Relaxed crystal structures

LiMnBO3 (P-1), relaxed in r2SCAN+U:
{"group": "P-1", "cell": {"a": 5.225, "b": 5.188, "c": 6.138, "alpha": 64.54, "beta": 117.77, "gamma": 120.91}, "sites": [["Li", "2i", 0.7337, 0.4321, 0.177], ["Mn", "2i", 0.1017, 0.0906, 0.261], ["B", "2i", 0.4279, 0.7659, 0.238], ["O", "2i", 0.1377, 0.7666, 0.1765], ["O", "2i", 0.6999, 0.0097, 0.3261], ["O", "2i", 0.45, 0.5356, 0.2021]]}
